Relaxed structures from a DFT study of a regular Ge-Ge bond near the interface of GeO2 on Ge(001)

They can include metastable forms and reference structures, such as a clean host or a free molecule. Learned potentials proposed many of the starting structures, and made any amorphous part.

A reaction's end (Ge124H9NO63), relaxed in HSE06:
197
Lattice="11.3532 0 0 0 11.3532 0 0.4811 -0.3806 28.5721" pbc="T T T"
O 4.983 4.888 0.135
H 4.313 9.321 0.062
O 5.807 0.566 0.574
O 3.149 2.852 0.848
O 8.573 8.256 0.808
H 11.149 5.45 1.018
Ge 7.205 1.371 1.327
Ge 2.022 7.442 1.301
Ge 9.759 9.494 1.319
Ge 1.964 1.671 1.456
Ge 4.269 4.054 1.52
Ge 10.181 4.385 1.533
Ge 3.846 9.187 1.496
Ge 7.445 7.135 1.656
Ge 0.185 8.412 2.66
Ge 3.038 11.197 2.716
Ge 8.598 11.202 2.664
Ge 0.169 2.769 2.759
Ge 5.904 2.802 2.826
Ge 2.934 5.651 2.763
Ge 5.724 8.373 2.858
Ge 8.731 5.615 3.023
Ge 10.062 1.283 4.093
Ge 4.475 1.275 4.155
Ge 1.538 4.213 4.199
Ge 1.51 9.896 4.151
Ge 7.174 9.875 4.176
Ge 7.248 4.185 4.31
Ge 4.387 6.929 4.282
Ge 10.206 7.063 4.263
Ge 3.01 2.741 5.53
Ge 8.695 2.709 5.599
Ge 2.948 8.444 5.579
Ge 8.666 8.468 5.564
Ge 0.104 11.274 5.592
Ge 5.835 -0.076 5.654
Ge 0.185 5.602 5.682
Ge 5.804 5.561 5.71
Ge 7.26 1.336 7.048
Ge 1.564 1.352 6.968
Ge 10.087 4.16 7.028
Ge 7.265 7.039 7.009
Ge 4.387 9.844 7.015
Ge 10.051 9.862 7.031
Ge 4.381 4.118 7.059
Ge 1.591 7.025 7.065
Ge 2.969 -0.07 8.403
Ge 0.169 2.755 8.428
Ge 8.655 5.594 8.418
Ge 5.835 8.439 8.427
Ge 11.481 8.43 8.435
Ge 8.648 -0.088 8.461
Ge 5.829 2.74 8.465
Ge 2.996 5.585 8.464
Ge 10.087 1.332 9.829
Ge 4.444 7.006 9.849
Ge 1.57 9.848 9.821
Ge 4.392 1.317 9.857
Ge 1.571 4.163 9.877
Ge 7.242 4.199 9.854
Ge 10.059 7.006 9.856
Ge 7.227 9.853 9.887
Ge 11.491 -0.107 11.219
Ge 8.671 2.762 11.222
Ge 3.032 8.458 11.226
Ge 5.784 -0.096 11.295
Ge 3.004 2.746 11.292
Ge 5.826 5.596 11.298
Ge 11.487 5.597 11.26
Ge 8.643 8.419 11.3
Ge 1.552 1.268 12.632
Ge 7.194 1.407 12.628
Ge 1.607 7.037 12.6
Ge 4.425 4.173 12.728
Ge 10.063 4.167 12.662
Ge 7.19 7.049 12.747
Ge 10.099 9.852 12.682
Ge 4.344 9.879 12.753
Ge 8.614 -0.038 13.981
Ge 11.556 2.732 13.997
Ge 2.949 5.61 14.061
Ge 8.631 5.575 14.07
Ge 0.265 8.45 14.061
Ge 2.974 -0.002 14.184
Ge 5.77 2.69 14.166
Ge 5.74 8.466 14.207
Ge 10.309 6.837 15.333
Ge 10.073 1.347 15.362
Ge 1.68 4.036 15.442
Ge 7.237 4.163 15.531
Ge 7.248 9.956 15.49
Ge 4.28 7 15.598
Ge 4.64 1.034 15.665
Ge 1.684 9.758 15.664
Ge 8.977 8.519 16.384
H 10.133 9.771 16.558
Ge 11.236 11.062 16.718
Ge 3.422 2.886 16.796
Ge 8.955 2.965 16.788
Ge 11.425 5.221 16.79
Ge 5.621 5.429 16.875
O 10.089 4.194 17.315
Ge 3.023 8.357 17.277
O 4.485 4.185 17.419
H 6.459 1.109 17.472
Ge 6.624 10.958 17.646
O 8.589 8.192 18.048
H 0.666 5.741 18.071
O 6.247 6.413 18.218
O 2.585 2.396 18.299
O 10.907 0.141 18.393
O 8.526 2.236 18.35
Ge 4.712 9.711 18.462
O 2.224 7.319 18.561
N 7.751 10.713 19.068
O 3.858 11.005 19.317
H 8.141 0.24 19.371
O 10.796 7.224 19.454
O 1.164 9.55 19.477
O 6.733 3.936 19.56
Ge 9.309 8.16 19.627
O 5.459 8.676 19.723
Ge 8.25 3.098 19.835
Ge 6.347 7.181 19.785
Ge 1.065 7.835 19.784
Ge 2.633 2.956 19.94
H 7.284 10.285 19.857
Ge 11.202 10.617 19.876
O 3.834 4.193 20.206
O 1.087 3.691 20.253
O 9.602 4.097 20.253
O 9.887 9.608 20.436
O 7.962 7.442 20.458
Ge 5.475 4.402 20.705
Ge 3.947 0.236 20.941
O 0.386 0.425 21.012
O 2.93 1.639 21.044
O 5.659 6.107 20.995
O 8.011 1.923 21.104
Ge 11.022 3.86 21.241
O 5.601 0.657 21.33
O 1.348 7.539 21.484
O 3.479 10.285 21.985
Ge 6.562 1.896 22.084
O 5.826 3.478 22.141
O 11.09 5.298 22.172
O 10.757 2.598 22.396
Ge 11.352 0.985 22.61
O 5.679 8.434 22.597
Ge 0.507 6.702 22.789
O 10.138 -0.066 23.228
Ge 4.438 9.526 23.221
O 10.482 7.505 23.561
O 1.357 0.971 23.698
O 7.004 1.537 23.711
O 3.402 2.898 23.663
O 7.727 6.446 23.687
Ge 6.14 7.195 23.77
O 1.756 6.289 23.936
O 4.706 6.166 23.999
H 3.931 3.581 24.084
O 3.272 8.648 24.17
O 5.08 10.843 24.166
Ge 2.104 2.253 24.616
Ge 9.262 6.729 24.582
Ge 3.233 6.961 24.601
O 7.972 10.399 24.612
Ge 6.609 0.131 24.653
Ge 9.585 -0.278 24.874
O 0.923 3.504 24.87
O 10.033 5.258 25.128
O 6.076 8.253 25.169
O 10.502 9.785 25.582
H 9.594 1 25.688
Ge 11.23 4.315 25.984
O 8.76 7.649 25.995
O 2.788 1.558 26.059
O 6.465 0.691 26.299
O 3.116 6.718 26.326
Ge 7.129 8.03 26.522
O 1.71 10.223 26.489
O 10.368 3.032 26.812
O 0.497 7.753 26.945
Ge 11.553 9.462 26.907
Ge 2.672 0.174 27.094
O 0.878 5.114 27.182
O 6.437 6.62 27.266
Ge 1.752 6.627 27.444
O 4.223 10.803 27.44
O 6.917 9.467 27.49
Ge 5.959 10.95 27.549
O 8.087 4.331 27.693
Ge 9.349 3.234 28.23
Ge 6.942 5.431 28.443
O 10.829 9.926 28.43
O 1.801 0.652 28.526
O 8.63 1.658 28.56
